Relaxed structures: Im-3m W(110) on Fd-3m LaRu2(110)

6 cells of W(110) on 1 of LaRu2(110), with [1-1-1] along [1-10]; the film is strained by −1.0% and −1.0% in the plane and +0.9% along its normal. The learned potential PET-MAD placed the film on the substrate, for up to three pairs of terminations. DFT then relaxed up to 6 Å on each side of the interface, with the rest of the substrate held and the rest of the film rigid, and the same atoms of each slab alone.

The interface (10 La, 20 Ru and 36 W atoms), relaxed in r2SCAN+rVV10:
66
Lattice="5.4147 0 0 0 7.6575 0 0 0 38.4" pbc="T T F"
La 2.767 3.383 6.698
La 0.032 6.192 6.696
Ru 1.401 0.952 7.116
Ru 4.115 0.988 7.117
Ru 0.055 2.861 8.287
Ru 2.745 6.731 8.267
Ru 1.397 4.795 9.36
Ru 4.087 4.782 9.379
La 2.738 1.959 9.704
La 0.032 7.612 9.7
Ru 0.005 2.924 10.93
Ru 2.728 6.646 10.932
Ru 1.354 0.957 12.261
Ru 4.061 0.957 12.261
La 2.707 3.829 12.261
La 0 5.743 12.261
Ru 0 2.872 13.614
Ru 2.707 6.7 13.614
La 0.019 0.036 14.902
La 2.683 1.924 14.905
Ru 1.331 4.815 14.903
Ru 4.083 4.809 14.985
Ru 5.247 2.679 16.213
Ru 2.873 6.919 16.201
La 2.43 3.624 17.545
La 0.288 6.036 17.563
Ru 4.064 0.994 17.997
Ru 1.367 0.997 18.409
Ru 4.98 3.443 18.596
Ru 3.149 6.201 18.599
W 3.173 2.24 20.518
W 0.492 2.264 20.543
W 2.219 7.38 20.546
W 4.953 7.405 20.52
W 1.356 4.822 20.594
W 4.064 4.821 20.572
W 1.356 0.993 22.811
W 4.064 0.993 22.752
W 2.257 3.544 22.785
W 4.957 3.541 22.811
W 0.455 6.1 22.786
W 3.17 6.102 22.811
W 0.452 2.268 25.046
W 4.064 4.822 25.05
W 2.261 7.377 25.046
W 3.16 2.269 25.057
W 1.356 4.822 25.05
W 4.967 7.376 25.057
W 1.357 0.993 27.304
W 4.064 0.993 27.304
W 2.259 3.546 27.304
W 4.966 3.546 27.304
W 0.454 6.098 27.304
W 3.161 6.098 27.304
W 0.456 2.268 29.548
W 3.163 2.268 29.548
W 1.358 4.821 29.548
W 4.066 4.821 29.548
W 2.261 7.373 29.548
W 4.968 7.373 29.548
W 1.359 0.989 31.722
W 4.066 0.989 31.722
W 2.262 3.542 31.722
W 4.969 3.542 31.722
W 0.457 6.094 31.722
W 3.164 6.094 31.722

The slab of Fd-3m LaRu2(110) alone (10 La and 20 Ru atoms), relaxed in r2SCAN+rVV10:
30
Lattice="5.4147 0 0 0 7.6575 0 0 0 25.6" pbc="T T F"
La 2.767 3.383 6.782
La 0.032 6.192 6.78
Ru 1.401 0.952 7.201
Ru 4.115 0.988 7.201
Ru 0.055 2.861 8.372
Ru 2.745 6.731 8.352
Ru 1.397 4.795 9.445
Ru 4.087 4.782 9.463
La 2.738 1.959 9.788
La 0.032 7.612 9.784
Ru 0.005 2.924 11.014
Ru 2.728 6.646 11.016
Ru 1.354 0.957 12.345
Ru 4.061 0.957 12.345
La 2.707 3.829 12.345
La 0 5.743 12.345
Ru 0 2.872 13.699
Ru 2.707 6.7 13.699
La 5.406 0.019 15.108
La 2.699 1.996 15.064
Ru 1.474 4.949 15.212
Ru 3.929 4.946 15.204
Ru 5.402 3.331 16.2
Ru 2.694 6.739 16.604
Ru 1.175 1.268 17.745
Ru 4.215 1.263 17.739
La 2.696 3.836 18.242
La 5.402 5.993 18.325
Ru 5.401 3.614 18.732
Ru 2.693 7.502 18.857

The strained slab of Im-3m W(110) alone (36 W atoms), relaxed in r2SCAN+rVV10:
36
Lattice="5.4147 0 0 0 7.6575 0 0 0 25.6" pbc="T T F"
W 0.453 2.273 7.218
W 3.16 2.273 7.218
W 1.355 4.825 7.218
W 4.062 4.825 7.218
W 2.258 7.378 7.218
W 4.965 7.378 7.218
W 1.354 0.997 9.406
W 4.061 0.997 9.406
W 2.256 3.55 9.406
W 4.964 3.55 9.406
W 0.452 6.102 9.406
W 3.159 6.102 9.406
W 0.451 2.274 11.677
W 3.158 2.274 11.677
W 1.354 4.827 11.677
W 4.061 4.827 11.677
W 2.256 7.379 11.677
W 4.963 7.379 11.677
W 1.353 0.998 13.929
W 4.06 0.998 13.929
W 2.255 3.551 13.929
W 4.963 3.551 13.929
W 0.451 6.103 13.929
W 3.158 6.103 13.929
W 0.452 2.273 16.173
W 3.16 2.273 16.173
W 1.355 4.826 16.173
W 4.062 4.826 16.173
W 2.257 7.378 16.173
W 4.965 7.378 16.173
W 1.356 0.995 18.347
W 4.063 0.995 18.347
W 2.258 3.547 18.347
W 4.965 3.547 18.347
W 0.453 6.099 18.347
W 3.16 6.099 18.347

The interface (10 La, 20 Ru and 36 W atoms), relaxed in r2SCAN+rVV10:
66
Lattice="5.4147 0 0 0 7.6575 0 0 0 40.32" pbc="T T F"
Ru 2.753 6.224 7.312
La 2.73 2.182 8.05
La 0.033 7.412 7.956
Ru 1.258 4.625 8.394
Ru 4.229 4.617 8.405
Ru 2.741 6.8 9.639
Ru 0.027 2.735 9.733
Ru 1.365 0.887 10.847
Ru 4.094 0.9 10.836
La 0.021 5.79 11.022
La 2.729 3.801 11.051
Ru 0.013 2.885 12.338
Ru 2.711 6.721 12.401
La 0 0 13.679
La 2.707 1.914 13.679
Ru 1.354 4.786 13.679
Ru 4.061 4.786 13.679
Ru 2.71 6.642 15.011
Ru 0.003 2.857 15.075
La 5.366 5.522 16.33
Ru 1.167 0.881 16.421
Ru 4.11 0.871 16.413
La 2.687 3.696 16.433
Ru 2.551 6.645 17.483
Ru 5.393 2.857 17.899
La 2.67 1.735 19.024
La 5.178 7.232 19.061
Ru 1.273 4.139 19.72
Ru 4.068 4.215 19.746
Ru 2.356 6.532 19.884
W 5.001 2.84 21.745
W 1.363 0.312 21.92
W 2.286 2.886 21.87
W 0.461 5.42 21.863
W 3.218 5.415 21.921
W 4.079 0.329 21.952
W 0.493 1.586 24.134
W 3.202 1.581 24.114
W 1.388 4.122 24.073
W 4.106 4.119 24.111
W 2.275 6.68 24.138
W 4.994 6.68 24.135
W 1.391 0.301 26.376
W 4.094 0.297 26.379
W 2.298 2.853 26.381
W 5.005 2.851 26.366
W 0.485 5.401 26.381
W 3.19 5.397 26.373
W 0.489 1.573 28.629
W 3.196 1.573 28.629
W 1.391 4.126 28.629
W 4.098 4.126 28.629
W 2.294 6.678 28.629
W 5.001 6.678 28.629
W 1.393 0.296 30.873
W 4.1 0.296 30.873
W 2.296 2.848 30.873
W 5.003 2.848 30.873
W 0.491 5.401 30.873
W 3.198 5.401 30.873
W 0.491 1.569 33.047
W 3.199 1.569 33.047
W 1.394 4.122 33.047
W 4.101 4.122 33.047
W 2.296 6.674 33.047
W 5.004 6.674 33.047

The slab of Fd-3m LaRu2(110) alone (10 La and 20 Ru atoms), relaxed in r2SCAN+rVV10:
30
Lattice="5.4147 0 0 0 7.6575 0 0 0 25.92" pbc="T T F"
Ru 2.753 6.224 6.569
La 0.033 7.412 7.213
La 2.73 2.182 7.307
Ru 1.258 4.625 7.651
Ru 4.229 4.617 7.661
Ru 2.741 6.8 8.895
Ru 0.027 2.735 8.989
Ru 1.365 0.887 10.103
Ru 4.094 0.9 10.093
La 2.729 3.801 10.308
La 0.021 5.79 10.279
Ru 0.013 2.885 11.595
Ru 2.711 6.721 11.658
La 0 0 12.936
La 2.707 1.914 12.936
Ru 1.354 4.786 12.936
Ru 4.061 4.786 12.936
Ru 5.395 2.802 14.308
Ru 2.696 6.776 14.274
La 2.687 3.82 15.58
La 5.397 5.757 15.553
Ru 1.28 0.94 15.86
Ru 4.105 0.937 15.852
Ru 2.688 6.98 17.028
Ru 5.395 2.751 17.103
Ru 1.2 4.776 18.2
Ru 4.188 4.769 18.201
La 5.397 7.573 18.63
La 2.688 2.319 18.655
Ru 2.697 6.304 19.325

The interface (10 La, 20 Ru and 36 W atoms), relaxed in r2SCAN+rVV10:
66
Lattice="5.4147 0 0 0 7.6575 0 0 0 38.4" pbc="T T F"
Ru 0.046 2.995 6.539
Ru 2.742 6.567 6.526
La 2.73 2.099 7.061
La 0.029 7.477 7.061
Ru 1.377 4.8 7.575
Ru 4.087 4.781 7.575
Ru 0.02 2.655 8.914
Ru 2.734 6.923 8.904
Ru 1.374 0.951 10.139
Ru 4.075 0.967 10.131
La 2.718 3.815 10.18
La 0.011 5.771 10.182
Ru 0 2.872 11.614
Ru 2.707 6.7 11.614
La 0 0 12.967
La 2.707 1.914 12.967
Ru 1.354 4.786 12.967
Ru 4.061 4.786 12.967
Ru 5.402 2.844 14.42
Ru 2.716 6.71 14.425
Ru 1.35 0.948 15.59
Ru 4.059 0.943 15.62
La 2.711 3.856 15.605
La 5.414 5.686 15.601
Ru 0.029 3.069 17.111
Ru 2.654 6.465 17.112
La 2.713 1.896 18.086
La 5.359 7.631 18.083
Ru 1.341 4.766 18.605
Ru 4.047 4.759 18.602
W 4.984 3.425 20.62
W 3.113 6.093 20.623
W 2.278 3.501 20.722
W 0.403 6.019 20.72
W 1.34 0.931 20.888
W 4.047 0.931 20.878
W 1.341 4.758 22.916
W 4.049 4.759 22.938
W 0.453 2.219 23.006
W 3.166 2.219 23.002
W 2.228 7.298 23.006
W 4.93 7.299 23.002
W 1.341 0.93 25.239
W 4.048 0.93 25.243
W 2.247 3.487 25.242
W 4.957 3.49 25.23
W 0.434 6.03 25.242
W 3.139 6.027 25.23
W 0.438 2.206 27.491
W 3.146 2.206 27.491
W 1.341 4.758 27.491
W 4.048 4.758 27.491
W 2.243 7.311 27.491
W 4.951 7.311 27.491
W 1.343 0.928 29.735
W 4.05 0.928 29.735
W 2.245 3.481 29.735
W 4.952 3.481 29.735
W 0.44 6.033 29.735
W 3.148 6.033 29.735
W 0.441 2.202 31.908
W 3.148 2.202 31.908
W 1.343 4.755 31.908
W 4.051 4.755 31.908
W 2.246 7.307 31.908
W 4.953 7.307 31.908

The slab of Fd-3m LaRu2(110) alone (10 La and 20 Ru atoms), relaxed in r2SCAN+rVV10:
30
Lattice="5.4147 0 0 0 7.6575 0 0 0 25.6" pbc="T T F"
Ru 0.046 2.995 6.75
Ru 2.742 6.567 6.737
La 2.73 2.099 7.272
La 0.029 7.477 7.272
Ru 1.377 4.8 7.786
Ru 4.087 4.781 7.786
Ru 0.02 2.655 9.125
Ru 2.734 6.923 9.115
Ru 1.374 0.951 10.349
Ru 4.075 0.967 10.342
La 2.718 3.815 10.391
La 0.011 5.771 10.393
Ru 0 2.872 11.825
Ru 2.707 6.7 11.825
La 0 0 13.178
La 2.707 1.914 13.178
Ru 1.354 4.786 13.178
Ru 4.061 4.786 13.178
Ru 2.752 6.781 14.536
Ru 0.028 2.836 14.575
La 2.784 3.819 15.754
La 0.094 5.816 15.792
Ru 4.027 0.944 16.209
Ru 1.51 0.973 16.156
Ru 0.163 2.684 17.222
Ru 2.941 6.734 17.394
Ru 4.024 4.675 18.31
Ru 1.237 4.784 18.29
La 0.322 7.316 18.812
La 2.94 2.462 18.937
